Relaxed structures from a DFT study of these cases:
- the reaction Hf(NEtMe)4 → Hf(NEtMe)3* + NEtMe* (Hf(NEtMe)4 = tetrakis(ethylmethylamido)hafnium) on bare Cu(111)
- the reaction Hf(NEtMe)4 → C12H31HfN4* + H* (by C-H scission; Hf(NEtMe)4 = tetrakis(ethylmethylamido)hafnium) on bare Cu(111)
- tetrakis(ethylmethylamido)hafnium adsorbed on bare Cu(111)

They can include metastable forms and reference structures, such as a clean host or a free molecule. Learned potentials proposed many of the starting structures, and made any amorphous part.

A slab (C12Cu108H32HfN4), relaxed in r2SCAN+rVV10 with the first 54 atoms held:
157
Lattice="13.0813 0 0 -6.5407 11.3288 0 0 0 30" pbc="T T F"
Cu 2.907 0 6
Cu 7.267 0 6
Cu 11.628 0 6
Cu 0.727 1.259 6
Cu 5.087 1.259 6
Cu 9.448 1.259 6
Cu -1.454 2.518 6
Cu 2.907 2.518 6
Cu 7.267 2.518 6
Cu 0.727 3.776 6
Cu 5.087 3.776 6
Cu 9.448 3.776 6
Cu -1.454 5.035 6
Cu 2.907 5.035 6
Cu 7.267 5.035 6
Cu -3.634 6.294 6
Cu 0.727 6.294 6
Cu 5.087 6.294 6
Cu -1.454 7.552 6
Cu 2.907 7.552 6
Cu 7.267 7.552 6
Cu -3.634 8.811 6
Cu 0.727 8.811 6
Cu 5.087 8.811 6
Cu -5.814 10.07 6
Cu -1.454 10.07 6
Cu 2.907 10.07 6
Cu 1.454 0 8.056
Cu 5.814 0 8.056
Cu 10.174 0 8.056
Cu -0.727 1.259 8.056
Cu 3.634 1.259 8.056
Cu 7.994 1.259 8.056
Cu 1.454 2.518 8.056
Cu 5.814 2.518 8.056
Cu 10.174 2.518 8.056
Cu -0.727 3.776 8.056
Cu 3.634 3.776 8.056
Cu 7.994 3.776 8.056
Cu -2.907 5.035 8.056
Cu 1.454 5.035 8.056
Cu 5.814 5.035 8.056
Cu -0.727 6.294 8.056
Cu 3.634 6.294 8.056
Cu 7.994 6.294 8.056
Cu -2.907 7.552 8.056
Cu 1.454 7.552 8.056
Cu 5.814 7.552 8.056
Cu -5.087 8.811 8.056
Cu -0.727 8.811 8.056
Cu 3.634 8.811 8.056
Cu -2.907 10.07 8.056
Cu 1.454 10.07 8.056
Cu 5.814 10.07 8.056
Cu 4.361 0.002 10.091
Cu 8.72 -0.001 10.093
Cu 2.181 1.258 10.088
Cu 6.54 1.259 10.094
Cu 10.901 1.259 10.087
Cu 0.012 2.537 10.138
Cu 4.363 2.52 10.088
Cu 8.72 2.514 10.093
Cu -2.175 3.79 10.104
Cu 2.152 3.772 10.137
Cu 6.543 3.774 10.094
Cu 4.355 5.031 10.089
Cu 8.719 5.033 10.092
Cu -2.175 6.285 10.105
Cu 2.166 6.293 10.108
Cu 6.542 6.291 10.092
Cu 0.003 7.539 10.105
Cu 4.362 7.548 10.091
Cu -4.362 7.553 10.091
Cu -2.179 8.806 10.094
Cu 2.177 8.81 10.094
Cu 6.539 8.809 10.091
Cu -4.363 10.071 10.091
Cu -0.002 10.069 10.092
Cu 4.357 10.063 10.088
Cu 6.535 11.326 10.087
Cu 0.015 5.013 10.184
Cu 7.267 0.006 12.128
Cu 0.737 1.222 12.091
Cu 5.093 1.254 12.134
Cu 9.439 1.252 12.133
Cu 2.929 2.499 12.101
Cu 7.262 2.516 12.135
Cu 11.596 2.514 12.097
Cu 5.088 3.776 12.127
Cu 9.433 3.771 12.118
Cu 2.915 5.044 12.105
Cu 7.257 5.03 12.133
Cu 5.094 6.291 12.124
Cu 9.423 6.296 12.112
Cu -1.456 7.557 12.124
Cu 2.919 7.568 12.106
Cu 7.257 7.552 12.13
Cu -3.641 8.814 12.119
Cu 0.723 8.823 12.12
Cu 5.09 8.814 12.131
Cu -1.457 10.075 12.12
Cu 2.907 10.076 12.128
Cu 7.265 10.055 12.129
Cu -3.627 11.317 12.128
Cu 5.076 11.319 12.113
Cu -1.456 5.051 12.195
Cu 0.722 6.31 12.218
Cu 0.72 3.771 12.461
H 0.869 1.255 14.295
H 9.294 6.24 14.298
H -0.742 1.949 14.368
H 9.762 3.845 14.406
H 2.809 2.597 14.527
H 3.114 6.23 14.543
H 2.848 7.963 14.473
H -0.016 9.249 14.511
N 0.814 3.342 14.555
H -2.003 8.076 14.606
C 0.252 2.008 14.828
H 2.681 4.326 14.797
C 2.207 3.37 15.031
C 2.622 7.056 15.062
H -3.634 8.457 15.138
Hf -0.058 5.212 15.197
N -2.102 5.4 15.199
C -3.178 6.367 15.226
N 1.206 6.83 15.203
H -1.896 3.291 15.284
C 10.411 4.067 15.275
C -2.771 7.817 15.343
H 1.534 9.643 15.255
C 0.536 9.248 15.458
H 9.207 6.112 16.042
H 3.107 7.187 16.043
H 2.273 3.203 16.111
C 0.591 7.849 16.051
H 0.034 9.938 16.14
H 9.801 3.938 16.18
H -0.315 0.596 16.326
C 0.158 1.579 16.288
H -0.43 7.529 16.3
H -2.397 8.063 16.339
H 1.138 1.491 16.757
H -0.438 2.276 16.878
H 1.127 7.88 17.014
N 0.128 4.884 17.213
H 2.175 5.39 17.234
H -1.729 4.002 17.631
C 1.384 5.077 17.917
C -0.942 4.558 18.145
H -2.053 6.405 18.051
H 1.715 4.149 18.407
H 1.309 5.843 18.701
C -1.568 5.783 18.806
H -0.552 3.88 18.92
H -0.817 6.391 19.315
H -2.319 5.49 19.543

A slab (C12Cu108H32HfN4), relaxed in r2SCAN+rVV10 with the first 54 atoms held:
157
Lattice="13.0813 0 0 -6.5407 11.3288 0 0 0 30" pbc="T T F"
Cu 2.907 0 6
Cu 7.267 0 6
Cu 11.628 0 6
Cu 0.727 1.259 6
Cu 5.087 1.259 6
Cu 9.448 1.259 6
Cu -1.454 2.518 6
Cu 2.907 2.518 6
Cu 7.267 2.518 6
Cu 0.727 3.776 6
Cu 5.087 3.776 6
Cu 9.448 3.776 6
Cu -1.454 5.035 6
Cu 2.907 5.035 6
Cu 7.267 5.035 6
Cu -3.634 6.294 6
Cu 0.727 6.294 6
Cu 5.087 6.294 6
Cu -1.454 7.552 6
Cu 2.907 7.552 6
Cu 7.267 7.552 6
Cu -3.634 8.811 6
Cu 0.727 8.811 6
Cu 5.087 8.811 6
Cu -5.814 10.07 6
Cu -1.454 10.07 6
Cu 2.907 10.07 6
Cu 1.454 0 8.056
Cu 5.814 0 8.056
Cu 10.174 0 8.056
Cu -0.727 1.259 8.056
Cu 3.634 1.259 8.056
Cu 7.994 1.259 8.056
Cu 1.454 2.518 8.056
Cu 5.814 2.518 8.056
Cu 10.174 2.518 8.056
Cu -0.727 3.776 8.056
Cu 3.634 3.776 8.056
Cu 7.994 3.776 8.056
Cu -2.907 5.035 8.056
Cu 1.454 5.035 8.056
Cu 5.814 5.035 8.056
Cu -0.727 6.294 8.056
Cu 3.634 6.294 8.056
Cu 7.994 6.294 8.056
Cu -2.907 7.552 8.056
Cu 1.454 7.552 8.056
Cu 5.814 7.552 8.056
Cu -5.087 8.811 8.056
Cu -0.727 8.811 8.056
Cu 3.634 8.811 8.056
Cu -2.907 10.07 8.056
Cu 1.454 10.07 8.056
Cu 5.814 10.07 8.056
Cu 4.367 0.01 10.074
Cu 2.189 1.257 10.088
Cu 6.538 1.255 10.116
Cu 10.892 1.251 10.085
Cu 0.007 2.523 10.082
Cu 4.372 2.507 10.117
Cu 8.737 2.54 10.139
Cu 2.185 3.78 10.087
Cu 6.544 3.772 10.095
Cu 10.896 3.781 10.138
Cu -0.032 5.033 10.143
Cu 4.361 5.035 10.097
Cu 8.729 5.02 10.122
Cu -2.175 6.276 10.124
Cu 2.175 6.288 10.096
Cu 6.542 6.293 10.096
Cu 4.358 7.547 10.1
Cu -4.363 7.566 10.095
Cu -0.001 7.552 10.099
Cu -2.187 8.805 10.075
Cu 2.178 8.806 10.104
Cu 6.532 8.812 10.092
Cu -4.359 10.072 10.098
Cu 0.006 10.065 10.077
Cu 4.353 10.062 10.095
Cu 2.169 11.325 10.098
Cu 6.54 11.326 10.091
Cu 2.932 -0.001 12.12
Cu 0.756 1.239 12.11
Cu 9.439 1.225 12.122
Cu 11.673 2.432 12.067
Cu 2.909 2.519 12.123
Cu 7.266 2.52 12.135
Cu 0.754 3.764 12.121
Cu 5.088 3.779 12.128
Cu 2.91 5.035 12.138
Cu 7.247 5.038 12.126
Cu 0.729 6.293 12.141
Cu 5.082 6.293 12.144
Cu -3.675 6.365 12.083
Cu 2.899 7.545 12.14
Cu -1.449 7.576 12.117
Cu 7.249 7.566 12.132
Cu 0.724 8.818 12.14
Cu 5.077 8.8 12.141
Cu -1.447 10.068 12.075
Cu 2.904 10.058 12.139
Cu 7.259 10.061 12.121
Cu 5.087 11.293 12.131
Cu 5.084 1.239 12.22
Cu -3.616 8.844 12.174
Cu 0.715 11.316 12.156
Cu 9.452 3.761 12.29
Cu -1.442 5.034 12.296
N 10.553 4.37 13.863
H -1.311 2.655 14.062
H -3.444 6.263 14.187
H 2.07 0.24 14.493
H 6.531 2.589 14.677
C -1.913 3.33 14.7
C 9.936 5.363 14.746
H -1.288 7.886 14.729
H -5.486 10.165 14.678
Hf -1.776 10.652 14.668
H 9.431 2.058 14.831
H 4.231 3.262 14.864
H 0.448 7.715 14.853
H 2.199 10.554 14.864
H 2.972 2.038 15.006
H 7.001 0.957 15.094
N 4.937 1.294 15.128
H 9.033 4.987 15.243
C -4.715 10.761 15.202
H 2.354 8.853 15.291
C 6.3 1.759 15.371
C 3.953 2.331 15.382
H -1.185 3.803 15.38
C -0.429 8.133 15.368
N -3.527 9.947 15.406
C 10.191 2.48 15.499
H -2.433 5.689 15.519
H -4.589 8.14 15.62
N -0.326 9.569 15.572
C 2.161 9.847 15.699
H 10.717 1.654 15.984
C -3.814 8.727 16.135
H 0.416 0.72 16.194
H -2.921 8.11 16.222
H 9.69 3.062 16.274
H -0.557 7.602 16.324
C 0.813 9.924 16.409
H 2.973 10.089 16.39
C 1.232 0.045 16.464
H 3.856 2.555 16.451
C 6.556 2.209 16.805
H 0.667 10.935 16.795
H 1.988 0.615 17.008
H 7.623 2.371 16.964
H 6.04 3.145 17.023
H -5.715 10.613 17.133
H -4.171 8.932 17.152
H 0.823 9.261 17.287
H 6.21 1.458 17.52

A slab (C12Cu108H32HfN4), relaxed in r2SCAN+rVV10 with the first 54 atoms held:
157
Lattice="13.0813 0 0 -6.5407 11.3288 0 0 0 30" pbc="T T F"
Cu 2.907 0 6
Cu 7.267 0 6
Cu 11.628 0 6
Cu 0.727 1.259 6
Cu 5.087 1.259 6
Cu 9.448 1.259 6
Cu -1.454 2.518 6
Cu 2.907 2.518 6
Cu 7.267 2.518 6
Cu 0.727 3.776 6
Cu 5.087 3.776 6
Cu 9.448 3.776 6
Cu -1.454 5.035 6
Cu 2.907 5.035 6
Cu 7.267 5.035 6
Cu -3.634 6.294 6
Cu 0.727 6.294 6
Cu 5.087 6.294 6
Cu -1.454 7.552 6
Cu 2.907 7.552 6
Cu 7.267 7.552 6
Cu -3.634 8.811 6
Cu 0.727 8.811 6
Cu 5.087 8.811 6
Cu -5.814 10.07 6
Cu -1.454 10.07 6
Cu 2.907 10.07 6
Cu 1.454 0 8.056
Cu 5.814 0 8.056
Cu 10.174 0 8.056
Cu -0.727 1.259 8.056
Cu 3.634 1.259 8.056
Cu 7.994 1.259 8.056
Cu 1.454 2.518 8.056
Cu 5.814 2.518 8.056
Cu 10.174 2.518 8.056
Cu -0.727 3.776 8.056
Cu 3.634 3.776 8.056
Cu 7.994 3.776 8.056
Cu -2.907 5.035 8.056
Cu 1.454 5.035 8.056
Cu 5.814 5.035 8.056
Cu -0.727 6.294 8.056
Cu 3.634 6.294 8.056
Cu 7.994 6.294 8.056
Cu -2.907 7.552 8.056
Cu 1.454 7.552 8.056
Cu 5.814 7.552 8.056
Cu -5.087 8.811 8.056
Cu -0.727 8.811 8.056
Cu 3.634 8.811 8.056
Cu -2.907 10.07 8.056
Cu 1.454 10.07 8.056
Cu 5.814 10.07 8.056
Cu 4.355 0.001 10.091
Cu 13.061 0 10.119
Cu 2.176 1.258 10.091
Cu 6.538 1.259 10.095
Cu 10.899 1.257 10.088
Cu 0.001 2.516 10.089
Cu 4.36 2.519 10.096
Cu 8.728 2.497 10.113
Cu -2.179 3.786 10.093
Cu 2.176 3.775 10.096
Cu 6.543 3.775 10.092
Cu 0 5.036 10.099
Cu 4.364 5.035 10.091
Cu 8.721 5.031 10.084
Cu -2.167 6.307 10.142
Cu 2.163 6.293 10.104
Cu 6.542 6.29 10.095
Cu 4.361 7.549 10.095
Cu 8.72 7.55 10.091
Cu -2.166 8.782 10.14
Cu 2.19 8.822 10.106
Cu 6.541 8.813 10.097
Cu -4.362 10.074 10.085
Cu -0.001 10.064 10.088
Cu 4.361 10.067 10.096
Cu 2.178 11.323 10.088
Cu -0.022 7.541 10.15
Cu 2.899 0.005 12.134
Cu 7.248 0.005 12.114
Cu 0.726 1.258 12.138
Cu 5.081 1.267 12.141
Cu -1.439 2.525 12.102
Cu 2.904 2.508 12.123
Cu 7.265 2.515 12.134
Cu 0.716 3.77 12.132
Cu 5.094 3.768 12.135
Cu 9.443 3.769 12.118
Cu 2.929 5.027 12.101
Cu 7.263 5.028 12.136
Cu 5.092 6.286 12.138
Cu 9.433 6.273 12.109
Cu 7.264 7.543 12.131
Cu 2.913 7.553 12.118
Cu -3.667 8.824 12.095
Cu 0.745 8.817 12.107
Cu 5.098 8.787 12.129
Cu -1.462 10.092 12.099
Cu 7.258 10.072 12.138
Cu 11.627 0.001 12.192
Cu 9.449 1.254 12.175
Cu -1.439 5.033 12.173
Cu 0.723 6.272 12.195
Cu 2.908 10.069 12.188
Cu -1.464 7.553 12.422
H 3.631 11.327 13.127
H 2.924 4.907 14.376
H -3.553 8.7 14.485
H 0.011 9.169 14.477
H 1.526 3.89 14.611
H 9.259 4.668 14.584
N -1.611 7.847 14.576
H -1.552 9.943 14.557
H -3.536 6.959 14.687
H 2.819 7.216 14.654
H -1.168 2.083 14.886
Hf -0.774 5.929 14.908
C 9.842 3.839 14.987
C -3.018 7.878 14.988
C -0.964 9.109 14.976
H 9.549 1.714 15.076
H 8.066 2.679 15.139
N -1.967 4.021 15.082
C 2.082 4.716 15.072
N 1.236 5.9 15.107
H 1.384 7.996 15.311
C 2.003 7.102 15.387
C 9.106 2.636 15.459
C -1.16 2.917 15.597
H -0.128 3.242 15.726
H -3.129 8.008 16.068
H 3.291 3.395 16.253
C 2.652 4.266 16.412
H 2.448 7.088 16.39
C -0.789 9.323 16.476
H 9.143 2.589 16.556
H 11.547 2.576 16.565
H -0.31 10.291 16.639
H -3.247 5.839 16.729
H 3.26 5.043 16.878
H -0.164 8.55 16.925
N -1.145 5.885 16.954
H -1.742 9.333 17.006
H 1.859 3.988 17.109
C -2.484 5.77 17.502
H 0.816 6.156 17.583
H -2.642 4.815 18.024
C -0.168 6.008 18.027
H -2.688 6.572 18.228
H 0.035 3.882 18.425
H -0.39 6.91 18.624
C -0.107 4.813 18.978
H -1.016 4.716 19.573
H 0.729 4.929 19.67

A slab (C12Cu108H32HfN4), relaxed in r2SCAN+rVV10 with the first 54 atoms held:
157
Lattice="13.0813 0 0 -6.5407 11.3288 0 0 0 30" pbc="T T F"
Cu 2.907 0 6
Cu 7.267 0 6
Cu 11.628 0 6
Cu 0.727 1.259 6
Cu 5.087 1.259 6
Cu 9.448 1.259 6
Cu -1.454 2.518 6
Cu 2.907 2.518 6
Cu 7.267 2.518 6
Cu 0.727 3.776 6
Cu 5.087 3.776 6
Cu 9.448 3.776 6
Cu -1.454 5.035 6
Cu 2.907 5.035 6
Cu 7.267 5.035 6
Cu -3.634 6.294 6
Cu 0.727 6.294 6
Cu 5.087 6.294 6
Cu -1.454 7.553 6
Cu 2.907 7.553 6
Cu 7.267 7.553 6
Cu -3.634 8.811 6
Cu 0.727 8.811 6
Cu 5.087 8.811 6
Cu -5.814 10.07 6
Cu -1.453 10.07 6
Cu 2.907 10.07 6
Cu 1.454 0 8.056
Cu 5.814 0 8.056
Cu 10.174 0 8.056
Cu -0.727 1.259 8.056
Cu 3.634 1.259 8.056
Cu 7.994 1.259 8.056
Cu 1.454 2.518 8.056
Cu 5.814 2.518 8.056
Cu 10.174 2.518 8.056
Cu -0.727 3.776 8.056
Cu 3.634 3.776 8.056
Cu 7.994 3.776 8.056
Cu -2.907 5.035 8.056
Cu 1.454 5.035 8.056
Cu 5.814 5.035 8.056
Cu -0.727 6.294 8.056
Cu 3.634 6.294 8.056
Cu 7.994 6.294 8.056
Cu -2.907 7.553 8.056
Cu 1.454 7.553 8.056
Cu 5.814 7.553 8.056
Cu -5.087 8.811 8.056
Cu -0.727 8.811 8.056
Cu 3.634 8.811 8.056
Cu -2.907 10.07 8.056
Cu 1.454 10.07 8.056
Cu 5.814 10.07 8.056
Cu 4.361 -0.001 10.09
Cu 2.181 1.258 10.092
Cu 6.537 1.253 10.09
Cu 10.899 1.259 10.093
Cu -0.003 2.516 10.097
Cu 4.359 2.52 10.093
Cu 8.721 2.514 10.09
Cu 2.18 3.776 10.084
Cu 6.541 3.772 10.092
Cu -0.026 5.033 10.119
Cu 4.364 5.035 10.093
Cu 8.72 5.032 10.09
Cu -2.167 6.272 10.123
Cu 2.176 6.29 10.077
Cu 6.543 6.295 10.091
Cu -4.36 7.554 10.085
Cu 0.011 7.571 10.115
Cu 4.361 7.552 10.088
Cu -2.182 8.805 10.084
Cu 2.151 8.806 10.145
Cu 6.544 8.812 10.093
Cu 0.008 10.042 10.145
Cu -4.362 10.073 10.095
Cu 4.356 10.065 10.092
Cu 2.178 11.324 10.091
Cu 6.537 11.326 10.094
Cu -2.165 3.8 10.152
Cu 2.897 0.002 12.137
Cu 7.269 0.014 12.111
Cu 0.732 1.246 12.124
Cu 5.082 1.262 12.123
Cu 9.445 1.259 12.128
Cu 2.911 2.51 12.131
Cu 7.258 2.516 12.134
Cu 11.628 2.495 12.122
Cu 0.753 3.763 12.106
Cu 5.085 3.773 12.133
Cu 9.426 3.767 12.109
Cu 2.91 5.028 12.11
Cu 7.253 5.032 12.123
Cu 0.739 6.281 12.102
Cu 5.097 6.287 12.132
Cu 9.417 6.305 12.096
Cu 2.934 7.525 12.102
Cu -1.463 7.562 12.111
Cu 7.259 7.554 12.133
Cu -3.642 8.811 12.121
Cu 5.093 8.807 12.122
Cu -1.489 10.079 12.109
Cu 2.917 10.082 12.115
Cu 7.267 10.066 12.138
Cu 5.092 11.32 12.133
Cu -1.433 5.079 12.401
Cu 0.705 8.762 12.4
H -1.399 2.859 14.262
H 9.628 5.858 14.442
H 2.624 6.002 14.385
H 2.592 9.921 14.401
N -1.528 4.97 14.462
H -3.012 8.004 14.491
H 2.755 8.175 14.498
N 0.768 8.848 14.459
H -1.013 9.998 14.49
H 0.118 3.687 14.622
H 9.612 4.099 14.595
H 0.476 10.956 14.572
Hf -0.256 6.837 14.785
C -0.948 3.677 14.869
C 10.153 5.013 14.895
C 2.169 9.016 14.884
C 0 10.017 14.905
H 2.323 3.588 15.012
H 3.991 4.147 15.102
C 2.553 5.706 15.443
C 3.001 4.254 15.554
C -2.891 8.181 15.567
H -2.973 9.268 15.716
N 1.197 5.983 15.912
H 10.066 5.12 15.984
H 3.265 6.348 15.988
N -1.606 7.691 16.034
H -0.093 10.058 15.996
H -3.742 7.703 16.068
C -1.145 3.294 16.332
C 2.397 9.14 16.386
H 10.909 2.989 16.534
H -0.494 2.45 16.572
H 3.069 3.916 16.589
H 3.471 9.146 16.585
H 1.982 10.063 16.79
H 1.955 8.295 16.916
H -0.897 4.119 16.998
C 1.075 5.708 17.333
C -1.343 8.1 17.406
H -1.557 9.174 17.509
H 1.263 4.654 17.562
H -0.276 7.986 17.62
H 0.075 5.939 17.697
H 1.794 6.305 17.916
H -3.228 7.506 18.309
H -1.983 6.259 18.368
C -2.16 7.335 18.444
H -1.896 7.657 19.454
